Relaxed surfaces of TbIrSn (P-62m)

Miller indices refer to the conventional cell with roughly a = 7.4 Å, c = 4.0 Å. A slab's termination, or an adsorbate's site, needn't be the most stable one. Unless it was free, the lattice is the bulk crystal's, which may come from another functional.

A (11-21) slab (12 Ir, 12 Sn and 12 Tb atoms), relaxed in r2SCAN with the first 18 atoms held:
36
Lattice="8.4051 0 0 -1.266 8.3092 0 0 0 24.9204" pbc="T T F"
Ir 6.16 0.648 10.416
Ir -0.287 6.188 10.416
Tb 6.545 3.628 10.667
Tb 2.6 7.017 10.667
Sn 3.759 1.88 11.111
Sn 1.292 3.999 11.111
Tb 0.643 0.748 11.277
Ir 3.915 4.557 11.779
Sn 5.716 6.653 11.751
Ir 2.936 0.157 13.142
Ir -0.287 2.927 13.142
Tb 5.824 0.987 13.393
Tb 0.098 5.906 13.393
Sn 5.716 4.158 13.837
Sn 3.25 6.277 13.837
Tb 2.6 3.026 14.003
Sn 0.535 0.623 14.477
Ir 5.873 6.836 14.505
Ir 6.229 3.815 7.992
Ir 2.833 6.733 7.992
Tb 4.594 1.268 8.091
Tb 0.561 4.732 8.091
Sn 7.806 1.668 8.229
Sn 0.473 7.969 8.229
Tb 5.77 6.716 8.621
Sn 3.727 4.338 8.921
Ir 1.925 2.24 9.082
Ir 4.883 2.463 15.88
Ir 1.699 5.199 15.88
Tb 7.781 3.238 16.06
Tb 2.029 8.18 16.06
Tb 4.521 5.263 16.607
Sn 6.499 0.277 16.748
Sn -0.705 6.466 16.748
Ir 0.792 0.921 17.028
Sn 2.49 2.898 17.266

A (11-21) slab (12 Ir, 12 Sn and 12 Tb atoms), relaxed in r2SCAN with the first 18 atoms held:
36
Lattice="8.4051 0 0 -1.266 8.3092 0 0 0 24.9204" pbc="T T F"
Ir 6.229 3.815 6.742
Ir 2.833 6.733 6.742
Tb 4.594 1.268 6.841
Tb 0.561 4.732 6.841
Sn 7.806 1.668 6.979
Sn 0.473 7.969 6.979
Tb 5.77 6.716 7.371
Sn 3.727 4.338 7.671
Ir 1.925 2.24 7.832
Ir 6.16 0.648 9.166
Ir -0.287 6.188 9.166
Tb 6.545 3.628 9.417
Tb 2.6 7.017 9.417
Sn 3.759 1.88 9.861
Sn 1.292 3.999 9.861
Tb 0.643 0.748 10.027
Ir 3.915 4.557 10.529
Sn 5.716 6.653 10.501
Ir 2.918 0.158 11.915
Ir -0.284 2.909 11.915
Tb 5.787 0.966 12.183
Tb 0.083 5.866 12.183
Sn 5.694 4.117 12.586
Sn 3.213 6.249 12.586
Tb 2.579 3.001 12.708
Sn 0.47 0.547 13.147
Ir 5.836 6.793 13.277
Ir 4.851 2.424 14.627
Ir 1.666 5.161 14.627
Tb 7.75 3.18 14.798
Tb 1.976 8.141 14.798
Tb 4.482 5.217 15.362
Sn 6.455 0.232 15.501
Sn -0.743 6.416 15.501
Ir 0.745 0.867 15.723
Sn 2.444 2.844 15.981

A (11-21) slab with H added as an adsorbate (1 H, 12 Ir, 12 Sn and 12 Tb atoms), relaxed in r2SCAN with the first 18 atoms held:
37
Lattice="8.4051 0 0 -1.266 8.3092 0 0 0 24.9204" pbc="T T F"
Sn 2.49 2.898 6.405
Ir 0.792 0.921 6.642
Sn 6.499 0.277 6.923
Sn -0.705 6.466 6.923
Tb 4.521 5.263 7.063
Tb 7.781 3.238 7.611
Tb 2.029 8.18 7.611
Ir 4.883 2.463 7.79
Ir 1.699 5.199 7.79
Sn 0.535 0.623 9.193
Ir 5.873 6.836 9.166
Tb 2.6 3.026 9.668
Sn 5.716 4.158 9.834
Sn 3.25 6.277 9.834
Tb 5.824 0.987 10.278
Tb 0.098 5.906 10.278
Ir 2.936 0.157 10.529
Ir -0.287 2.927 10.529
Ir 3.928 4.554 11.882
Sn 5.709 6.72 11.968
Tb 0.662 0.735 12.453
Sn 3.803 1.865 12.543
Sn 1.337 3.979 12.543
Tb 6.581 3.673 12.872
Tb 2.625 6.995 13.016
Ir -0.264 6.147 13.291
Ir 6.22 0.814 13.484
Ir 1.99 2.147 14.598
Sn 3.782 4.221 14.738
Tb 5.759 6.607 15.098
Sn 0.493 7.836 15.447
Sn 7.93 1.477 15.548
Ir 6.288 3.502 15.563
Tb 0.592 4.604 15.56
Tb 4.534 1.142 15.697
Ir 2.864 6.603 15.675
H 6.598 4.753 16.61

A (11-21) slab with H added as an adsorbate (1 H, 12 Ir, 12 Sn and 12 Tb atoms), relaxed in r2SCAN with the first 18 atoms held:
37
Lattice="8.4051 0 0 -1.266 8.3092 0 0 0 24.9204" pbc="T T F"
Sn 2.49 2.898 6.405
Ir 0.792 0.921 6.642
Sn 6.499 0.277 6.923
Sn -0.705 6.466 6.923
Tb 4.521 5.263 7.063
Tb 7.781 3.238 7.611
Tb 2.029 8.18 7.611
Ir 4.883 2.463 7.79
Ir 1.699 5.199 7.79
Sn 0.535 0.623 9.193
Ir 5.873 6.836 9.166
Tb 2.6 3.026 9.668
Sn 5.716 4.158 9.834
Sn 3.25 6.277 9.834
Tb 5.824 0.987 10.278
Tb 0.098 5.906 10.278
Ir 2.936 0.157 10.529
Ir -0.287 2.927 10.529
Ir 3.93 4.575 11.881
Sn 5.735 6.675 11.924
Tb 0.651 0.758 12.443
Sn 3.751 1.907 12.562
Sn 1.32 3.995 12.562
Tb 6.565 3.648 12.991
Tb 2.618 7.04 12.991
Ir 6.192 0.704 13.307
Ir -0.237 6.227 13.307
Ir 2.032 2.365 14.725
Sn 3.823 4.45 14.699
Tb 5.845 6.803 15.067
Sn 7.829 1.714 15.427
Sn 0.515 7.998 15.427
Tb 4.635 1.343 15.619
Tb 0.629 4.784 15.619
Ir 6.287 3.875 15.672
Ir 2.884 6.799 15.672
H 2.182 2.54 16.345

A (11-21) slab (12 Ir, 12 Sn and 12 Tb atoms), relaxed in r2SCAN with the first 18 atoms held:
36
Lattice="8.4051 0 0 -1.266 8.3092 0 0 0 24.9204" pbc="T T F"
Sn 2.49 2.898 6.405
Ir 0.792 0.921 6.642
Sn 6.499 0.277 6.923
Sn -0.705 6.466 6.923
Tb 4.521 5.263 7.063
Tb 7.781 3.238 7.611
Tb 2.029 8.18 7.611
Ir 4.883 2.463 7.79
Ir 1.699 5.199 7.79
Sn 0.535 0.623 9.193
Ir 5.873 6.836 9.166
Tb 2.6 3.026 9.668
Sn 5.716 4.158 9.834
Sn 3.25 6.277 9.834
Tb 5.824 0.987 10.278
Tb 0.098 5.906 10.278
Ir 2.936 0.157 10.529
Ir -0.287 2.927 10.529
Ir 3.921 4.561 11.886
Sn 5.728 6.663 11.926
Tb 0.655 0.759 12.444
Sn 3.776 1.897 12.536
Sn 1.31 4.015 12.537
Tb 6.555 3.646 12.997
Tb 2.623 7.026 12.997
Ir 6.195 0.674 13.304
Ir -0.261 6.221 13.304
Ir 1.956 2.27 14.591
Sn 3.754 4.362 14.749
Tb 5.797 6.74 15.08
Sn 7.835 1.703 15.452
Sn 0.508 7.998 15.454
Tb 4.619 1.301 15.577
Tb 0.596 4.756 15.577
Ir 6.256 3.847 15.673
Ir 2.866 6.758 15.671
